Relaxed structures: In0.5Ga0.5P/In0.3125Al0.5Ga0.1875P on GaAs(001)

Each layer is strained to the substrate's lattice, and an alloy is one quasirandom cell.

A superlattice of the two layers (Al10Ga17In21P48), relaxed in r2SCAN:
96
Lattice="7.9917 0 0 0 7.9917 0 0 0 33.5437" pbc="T T T"
Ga 4.01 4.009 0.69
Ga 7.966 4.013 0.695
Ga 4.017 7.967 0.665
In 7.969 7.974 0.702
P 1.996 3.972 1.95
P 2.118 0.02 2.044
P 5.983 4.095 2.031
P 5.871 7.882 2.127
In 2.044 2.033 3.54
In 5.953 2.026 3.505
In 2.034 5.959 3.499
Ga 5.947 5.953 3.493
P 7.877 5.991 4.842
P 7.985 1.989 4.979
P 4.103 5.885 4.97
P 4.009 2.109 5.108
Ga 4.039 4.039 6.445
In 7.954 4.034 6.433
In 7.945 7.943 6.438
In 4.033 7.954 6.439
P 2.106 4.106 7.797
P 5.888 4.002 7.914
P 1.994 7.879 7.908
P 5.988 0.003 8.025
Ga 2.039 5.959 9.249
In 2.034 2.028 9.255
Ga 5.952 2.033 9.273
Ga 5.96 5.968 9.26
P 0.001 5.893 10.496
P 7.884 2.104 10.609
P 4.003 5.998 10.621
P 4.102 1.987 10.734
Ga 7.952 4.039 11.938
Ga 4.028 4.03 11.964
Ga 4.04 7.949 12.012
In 7.96 7.956 11.965
P 1.989 4.013 13.18
P 5.996 4.103 13.31
P 2.092 7.982 13.333
P 5.913 7.88 13.46
In 5.983 2.048 14.797
In 2.011 2.058 14.758
In 2.009 5.939 14.805
Ga 5.984 5.935 14.803
P 4.107 5.878 16.232
P 7.884 5.891 16.216
P 0.02 2.097 16.292
P 3.976 2.105 16.311
Al 4.011 4.01 17.664
Ga 7.973 4.008 17.668
In 4.013 7.969 17.665
In 7.975 7.971 17.671
P 5.98 3.907 19.003
P 2.01 4.122 18.965
P 5.992 0.104 19.201
P 2 7.874 19.167
In 2.02 2.054 20.458
Ga 5.98 2.056 20.5
Al 2.016 5.944 20.498
In 5.975 5.947 20.507
P 4.084 2.013 21.944
P 7.907 2.111 21.857
P 0.102 5.883 21.871
P 3.895 5.987 21.96
In 0.004 0.005 23.257
Al 3.995 0.007 23.269
Al 0.002 3.994 23.255
Al 3.994 3.995 23.254
P 1.999 3.981 24.56
P 5.993 4.015 24.554
P 2.096 0.008 24.695
P 5.901 7.987 24.687
Al 2.014 2.042 25.923
Ga 5.98 2.052 25.923
Al 2.015 5.945 25.927
Al 5.979 5.954 25.931
P 0.012 2.09 27.208
P 3.984 2.105 27.235
P 4.006 5.886 27.241
P 7.984 5.901 27.212
In 0.003 0.004 28.647
Ga 0 3.991 28.628
Al 3.995 3.991 28.643
In 3.992 0.006 28.651
P 5.986 3.9 29.948
P 2.006 4.078 29.96
P 5.995 0.109 30.158
P 1.995 7.897 30.176
In 5.98 5.941 31.446
In 2.012 2.053 31.499
Ga 5.983 2.062 31.464
Al 2.009 5.93 31.455
P 0.094 5.881 32.826
P 4.112 2.016 32.926
P 7.875 2.107 32.866
P 3.903 5.968 32.889
